Relaxed crystal structures

Ga5C (P-6m2), relaxed in r2SCAN:
{"group": "P-6m2", "cell": {"a": 3.587, "c": 9.414}, "sites": [["Ga", "1a", 0, 0, 0], ["Ga", "2h", "1/3", "2/3", 0.2235], ["Ga", "2i", "2/3", "1/3", 0.3714], ["C", "1c", "1/3", "2/3", 0]]}

Ga5C (I-4m2), relaxed in r2SCAN:
{"group": "I-4m2", "cell": {"a": 3.377, "c": 17.197}, "sites": [["C", "2a", 0, 0, 0], ["Ga", "4f", 0, 0.5, 0.0623], ["Ga", "4f", 0, 0.5, 0.8389], ["Ga", "2c", 0, 0.5, 0.25]]}

Ga5C (Aem2), relaxed in r2SCAN:
{"group": "Aem2", "cell": {"a": 77.507, "b": 4.335, "c": 7.525}, "sites": [["Ga", "4c", 0.0098, 0.25, 0.6546], ["Ga", "4c", 0.0198, 0.25, 0.3431], ["Ga", "4c", 0.0395, 0.25, 0.8429], ["Ga", "4c", 0.0495, 0.25, 0.1544], ["Ga", "4c", 0.0692, 0.25, 0.6547], ["Ga", "4c", 0.0792, 0.25, 0.3431], ["Ga", "4c", 0.0989, 0.25, 0.8432], ["Ga", "4c", 0.1089, 0.25, 0.1547], ["Ga", "4c", 0.1286, 0.25, 0.6545], ["Ga", "4c", 0.1385, 0.25, 0.3431], ["Ga", "4c", 0.1582, 0.25, 0.8433], ["Ga", "4c", 0.1682, 0.25, 0.1548], ["Ga", "4c", 0.1879, 0.25, 0.6548], ["Ga", "4c", 0.1979, 0.25, 0.3432], ["Ga", "4c", 0.2176, 0.25, 0.8429], ["Ga", "4c", 0.2276, 0.25, 0.1544], ["Ga", "4c", 0.2472, 0.25, 0.6546], ["Ga", "4c", 0.2572, 0.25, 0.3432], ["Ga", "4c", 0.2769, 0.25, 0.8432], ["Ga", "4c", 0.2869, 0.25, 0.1547], ["Ga", "4c", 0.3066, 0.25, 0.655], ["Ga", "4c", 0.3166, 0.25, 0.3432], ["Ga", "4c", 0.3363, 0.25, 0.8456], ["Ga", "4c", 0.3464, 0.25, 0.1568], ["Ga", "4c", 0.366, 0.25, 0.652], ["Ga", "4c", 0.3761, 0.25, 0.342], ["Ga", "4c", 0.3961, 0.25, 0.8329], ["Ga", "4c", 0.4056, 0.25, 0.1434], ["Ga", "4c", 0.429, 0.25, 0.705], ["Ga", "4c", 0.4317, 0.25, 0.3791], ["C", "8d", 0.4769, 0.4168, 0.3437], ["C", "8d", 0.4769, 0.4167, 0.6769], ["C", "8d", 0.4769, 0.4167, 0.0104]]}

Ga5C (C2/m), relaxed in r2SCAN:
{"group": "C2/m", "cell": {"a": 7.503, "b": 4.326, "c": 78.356, "beta": 91.4}, "sites": [["Ga", "4i", 0.1571, 0, 0.005], ["Ga", "4i", 0.6622, 0, 0.0245], ["Ga", "4i", 0.353, 0, 0.0344], ["Ga", "4i", 0.8582, 0, 0.0539], ["Ga", "4i", 0.1724, 0, 0.0638], ["Ga", "4i", 0.6774, 0, 0.0833], ["Ga", "4i", 0.3682, 0, 0.0932], ["Ga", "4i", 0.8731, 0, 0.1127], ["Ga", "4i", 0.1873, 0, 0.1226], ["Ga", "4i", 0.6927, 0, 0.1421], ["Ga", "4i", 0.3835, 0, 0.152], ["Ga", "4i", 0.8882, 0, 0.1716], ["Ga", "4i", 0.2024, 0, 0.1815], ["Ga", "4i", 0.7074, 0, 0.201], ["Ga", "4i", 0.3982, 0, 0.2109], ["Ga", "4i", 0.9032, 0, 0.2305], ["Ga", "4i", 0.2175, 0, 0.2404], ["Ga", "4i", 0.7229, 0, 0.26], ["Ga", "4i", 0.4135, 0, 0.2698], ["Ga", "4i", 0.9174, 0, 0.2894], ["Ga", "4i", 0.2317, 0, 0.2993], ["Ga", "4i", 0.7367, 0, 0.319], ["Ga", "4i", 0.4273, 0, 0.3289], ["Ga", "4i", 0.9303, 0, 0.3487], ["Ga", "4i", 0.2448, 0, 0.3584], ["Ga", "4i", 0.7537, 0, 0.3788], ["Ga", "4i", 0.4399, 0, 0.3882], ["Ga", "4i", 0.9479, 0, 0.4089], ["Ga", "4i", 0.2813, 0, 0.4217], ["Ga", "4i", 0.6251, 0, 0.4327], ["C", "8j", 0.5777, 0.3334, 0.4771], ["C", "8j", 0.9111, 0.3334, 0.4771], ["C", "8j", 0.2444, 0.3333, 0.4771]]}

Ga5C (C2/m), relaxed in r2SCAN:
{"group": "C2/m", "cell": {"a": 7.991, "b": 4.558, "c": 12.338, "beta": 94.19}, "sites": [["Ga", "4i", 0.1552, 0, 0.0333], ["Ga", "4i", 0.6669, 0, 0.1421], ["Ga", "4i", 0.3803, 0, 0.2094], ["Ga", "4i", 0.8582, 0, 0.324], ["Ga", "4i", 0.1795, 0, 0.3648], ["C", "4i", 0.0836, 0, 0.5106]]}

Ga5C (P2/m), relaxed in r2SCAN:
{"group": "P2/m", "cell": {"a": 4.8, "b": 4.264, "c": 44.14, "beta": 90.3}, "sites": [["Ga", "2m", 0.0839, 0, 0.0269], ["Ga", "2n", 0.4207, 0.5, 0.0269], ["Ga", "2m", 0.5862, 0, 0.0598], ["Ga", "2n", 0.923, 0.5, 0.0598], ["Ga", "2m", 0.4272, 0, 0.1137], ["Ga", "2n", 0.0899, 0.5, 0.1136], ["Ga", "2m", 0.9287, 0, 0.1465], ["Ga", "2n", 0.5919, 0.5, 0.1466], ["Ga", "2m", 0.0951, 0, 0.2004], ["Ga", "2n", 0.4319, 0.5, 0.2005], ["Ga", "2m", 0.5965, 0, 0.2336], ["Ga", "2n", 0.9315, 0.5, 0.2333], ["Ga", "2m", 0.4246, 0, 0.2872], ["Ga", "2n", 0.0924, 0.5, 0.2876], ["Ga", "2m", 0.9378, 0, 0.3235], ["Ga", "2n", 0.6025, 0.5, 0.3186], ["Ga", "2m", 0.1053, 0, 0.3795], ["Ga", "2n", 0.3966, 0.5, 0.3706], ["Ga", "2m", 0.5811, 0, 0.4194], ["Ga", "2n", 0.8598, 0.5, 0.3997], ["C", "2k", 0, 0.3339, 0.5], ["C", "2l", 0.5, 0.334, 0.5], ["C", "4o", 0.25, 0.1661, 0.4999]]}

Ga5C (C2), relaxed in r2SCAN:
{"group": "C2", "cell": {"a": 4.343, "b": 7.519, "c": 77.543, "beta": 88.48}, "sites": [["Ga", "4c", 0.2453, 0.6536, 0.0098], ["Ga", "4c", 0.2405, 0.342, 0.0198], ["Ga", "4c", 0.2312, 0.8417, 0.0395], ["Ga", "4c", 0.2263, 0.1534, 0.0495], ["Ga", "4c", 0.2168, 0.6537, 0.0691], ["Ga", "4c", 0.2119, 0.342, 0.0791], ["Ga", "4c", 0.2023, 0.8419, 0.0988], ["Ga", "4c", 0.1975, 0.1536, 0.1088], ["Ga", "4c", 0.1883, 0.6533, 0.1284], ["Ga", "4c", 0.1835, 0.3417, 0.1384], ["Ga", "4c", 0.1741, 0.8419, 0.1581], ["Ga", "4c", 0.1694, 0.1535, 0.1681], ["Ga", "4c", 0.1599, 0.6534, 0.1877], ["Ga", "4c", 0.1552, 0.3417, 0.1977], ["Ga", "4c", 0.1462, 0.8414, 0.2174], ["Ga", "4c", 0.1414, 0.153, 0.2274], ["Ga", "4c", 0.1315, 0.653, 0.247], ["Ga", "4c", 0.1274, 0.3414, 0.257], ["Ga", "4c", 0.1186, 0.8414, 0.2767], ["Ga", "4c", 0.1133, 0.1529, 0.2867], ["Ga", "4c", 0.1045, 0.6532, 0.3064], ["Ga", "4c", 0.1005, 0.3413, 0.3163], ["Ga", "4c", 0.0897, 0.8436, 0.336], ["Ga", "4c", 0.0855, 0.1546, 0.3461], ["Ga", "4c", 0.0808, 0.6524, 0.3657], ["Ga", "4c", 0.0754, 0.3419, 0.3757], ["Ga", "4c", 0.0554, 0.8242, 0.3965], ["Ga", "4c", 0.0507, 0.1394, 0.4045], ["Ga", "4c", 0.1485, 0.7015, 0.4296], ["Ga", "4c", 0.1671, 0.3729, 0.4306], ["C", "4c", 0.5084, 0.3787, 0.4771], ["C", "4c", 0.5083, 0.7119, 0.4771], ["C", "4c", 0.5082, 0.0454, 0.4771], ["C", "4c", 0.175, 0.3787, 0.4771], ["C", "4c", 0.1749, 0.712, 0.4771], ["C", "4c", 0.175, 0.0453, 0.4771]]}

Ga5C (P-1), relaxed in r2SCAN:
{"group": "P-1", "cell": {"a": 4.324, "b": 4.741, "c": 43.512, "alpha": 86.76, "beta": 92.47, "gamma": 90.02}, "sites": [["Ga", "2i", 0.0509, 0.3375, 0.145], ["Ga", "2i", 0.1453, 0.3981, 0.3824], ["Ga", "2i", 0.0277, 0.5701, 0.0303], ["Ga", "2i", 0.1454, 0.2436, 0.3201], ["Ga", "2i", 0.1128, 0.4778, 0.2055], ["Ga", "2i", 0.1113, 0.2157, 0.7509], ["Ga", "2i", 0.0868, 0.0974, 0.6371], ["Ga", "2i", 0.2025, 0.1242, 0.9259], ["Ga", "2i", 0.1763, 1.0137, 0.8113], ["Ga", "2i", 0.2814, 0.0334, 0.1011], ["Ga", "2i", 0.258, 0.9213, 0.9865], ["Ga", "2i", 0.3735, 0.9404, 0.2763], ["Ga", "2i", 0.3397, 0.8304, 0.1616], ["Ga", "2i", 0.4253, 0.7265, 0.3372], ["Ga", "2i", 0.2597, 0.3502, 0.5792], ["Ga", "2i", 0.3389, 0.567, 0.7069], ["Ga", "2i", 0.4324, 0.4762, 0.8821], ["Ga", "2i", 0.6268, 0.16, 0.4066], ["Ga", "2i", 0.4034, 0.7084, 0.7674], ["Ga", "2i", 0.5114, 0.3838, 0.0573], ["C", "2i", 0.0847, 0.3749, 0.5], ["C", "2i", 0.0847, 0.8751, 0.5], ["C", "2i", 0.4154, 0.3749, 0.5], ["C", "2i", 0.4153, 0.875, 0.5]]}
